Relaxed structures from a DFT study of interstitial O in a stack of amorphous SiO2 between Ru(0001) electrodes with 1.1 more O per nm²

They can include metastable forms and reference structures, such as a clean host or a free molecule. Learned potentials proposed many of the starting structures, and made any amorphous part.

A periodic cell (O75Ru75Si36), relaxed in r2SCAN:
186
Lattice="9.7515 0 0 0.3751 9.7442 0 0.5397 -0.2174 29.5115" pbc="T T T"
Ru 7.528 2.574 0.032
Ru 3.014 3.901 0.005
Ru 5.682 4.515 0.031
Ru 3.733 6.412 0.023
Ru 6.385 7.074 0.047
Ru 9.067 7.815 0.036
Ru 9.41 0.548 0.066
Ru 1.938 8.451 0.097
Ru 4.549 8.993 0.056
Ru 7.171 9.657 0.076
Ru 6.396 1.487 2.045
Ru 1.905 2.789 2.027
Ru 4.522 3.419 2.043
Ru 1.149 0.199 2.105
Ru 3.779 0.835 2.056
Ru 9.045 2.127 2.078
Ru 7.152 4.065 2.066
Ru 9.778 4.722 2.05
Ru 2.666 5.361 2.104
Ru 5.286 6.016 2.066
Ru 7.894 6.67 2.072
Ru 0.753 7.308 2.117
Ru 3.425 7.957 2.11
Ru 6.051 8.613 2.102
Ru 8.661 9.302 2.139
Ru 6.779 -0.029 4.249
Ru 9.421 0.628 4.236
Ru 2.303 1.275 4.219
Ru 4.919 1.913 4.216
Ru 7.537 2.556 4.234
Ru 0.419 3.214 4.226
Ru 3.042 3.849 4.228
Ru 5.663 4.506 4.234
Ru 8.298 5.157 4.2
Ru 1.163 5.794 4.212
Ru 3.799 6.456 4.231
Ru 6.415 7.093 4.237
Ru 9.04 7.759 4.233
Ru 1.918 8.406 4.226
Ru 4.546 9.066 4.223
Ru 1.17 0.174 6.361
Ru 3.795 0.825 6.372
Ru 6.412 1.477 6.402
Ru 9.047 2.128 6.367
Ru 1.913 2.775 6.368
Ru 4.543 3.419 6.384
Ru 7.165 4.075 6.365
Ru 9.789 4.722 6.365
Ru 2.669 5.373 6.382
Ru 5.282 6.019 6.372
Ru 7.929 6.652 6.352
Ru 0.808 7.32 6.353
Ru 3.415 7.974 6.365
Ru 6.032 8.617 6.369
Ru 8.678 9.277 6.359
Ru 6.804 -0.023 8.427
Ru 9.438 0.637 8.413
Ru 2.294 1.266 8.424
Ru 4.914 1.921 8.428
Ru 7.531 2.541 8.422
Ru 0.454 3.199 8.42
Ru 3.029 3.86 8.425
Ru 5.646 4.474 8.427
Ru 8.282 5.12 8.429
Ru 1.219 5.801 8.418
Ru 3.781 6.461 8.425
Ru 6.459 7.141 8.424
Ru 9.024 7.788 8.398
Ru 1.933 8.415 8.425
Ru 4.511 9.051 8.426
O 7.792 7.823 10.092
O 8.106 5.182 10.402
Si 8.104 6.603 11.157
O 9.573 6.838 11.844
O 6.896 6.656 12.234
O 5.526 8.903 12.608
O 2.698 0.526 12.86
O 4.331 6.505 12.986
O 1.858 5.596 13.12
Si 5.723 7.338 13.083
Si 0.734 6.789 13.168
Si 4.216 0.19 13.44
O 1.543 8.17 13.389
Si 3.329 5.554 13.843
O 4.966 1.561 13.873
O 4.072 4.111 13.991
Si 2.407 9.325 14.063
O 9.44 6.712 14.405
O 6.205 7.315 14.613
O 3.923 8.998 14.647
O 0.411 2.674 14.722
O 7.97 4.403 14.745
Si 4.392 2.76 14.835
O 1.215 0.323 15.244
O 2.993 6.115 15.332
O 2.99 2.248 15.42
Si 8.709 5.75 15.442
Si 9.04 3.468 15.558
Si 1.469 1.868 15.674
O 5.41 2.957 16.084
O 9.781 4.801 16.222
Si 6.305 7.206 16.203
O 7.747 6.521 16.466
O 8.502 2.479 16.75
O 5.11 6.308 16.84
Si 3.485 6.489 16.809
O 6.307 8.681 16.836
O 1.202 2.274 17.231
O 3.153 8.034 17.18
Si 5.637 2.677 17.673
O 6.318 1.234 17.987
Si 9.55 2.547 18.032
O 2.722 5.619 17.958
Si 6.213 9.466 18.238
O 6.584 3.784 18.346
O 4.189 2.767 18.393
O 9.199 3.978 18.73
Si 3.415 8.604 18.676
O 4.687 9.573 18.744
O 2.14 9.47 19.077
O 9.596 1.472 19.245
Si 7.721 4.393 19.298
O 7.386 5.971 19.329
O 7.029 8.647 19.358
Si 2.837 5.928 19.567
O 3.715 7.309 19.638
Si 3.651 3.007 19.893
Si 1.209 0.941 19.975
O 2.272 2.171 20.105
O 3.442 4.584 20.199
Si 7.537 7.349 20.155
O 1.537 6.278 20.44
O 9.105 7.563 20.395
O 7.715 3.772 20.798
O 4.819 2.606 20.955
O 0.864 0.283 21.393
Si 10.077 6.742 21.383
O 6.796 7.143 21.588
O 9.427 5.396 22.006
Si 8.527 4.061 22.161
O 3.631 0.989 22.484
Si 4.716 2.192 22.503
O 10.332 7.769 22.607
O 9.433 2.799 22.655
Si 1.317 9.206 22.774
O 6.047 1.524 23.123
Si 6.719 7.778 23.072
O 7.796 9.019 23.138
O 7.41 4.282 23.295
O 5.26 8.441 23.262
O 2.748 8.659 23.269
O 4.264 3.45 23.43
Si 4.079 9.489 23.515
O 0.54 0.576 23.889
Si 6.971 0.559 24.034
Si 9.539 1.999 24.077
O 6.947 6.657 24.224
O 8.085 1.547 24.616
Si 7.16 5.1 24.656
Si 4.326 4.072 24.927
O 3.79 0.484 24.955
O 3.518 5.449 25.099
O 10.17 2.969 25.204
O 5.853 4.418 25.338
O 6.65 9.555 25.277
O 8.383 4.914 25.683
O 3.631 2.974 25.938
O 1.159 5.334 26.047
Si 9.755 4.21 26.204
Si 3.797 1.415 26.264
Si 2.603 5.986 26.333
O 2.708 7.629 26.329
Si 5.942 -0.196 26.843
O 5.244 1.302 27.076
O 2.695 0.609 27.182
O 5.024 8.57 27.25
Si 3.31 8.662 27.467
O 7.654 9.202 27.609
O 9.535 3.597 27.709
O 3.143 5.446 27.793
O 9.861 6.172 28.271
Ru 8.781 4.875 29.38
Ru 2.772 1.046 29.507
Ru 5.422 1.709 29.484
Ru 0.906 2.958 29.487
Ru 1.743 5.633 29.474
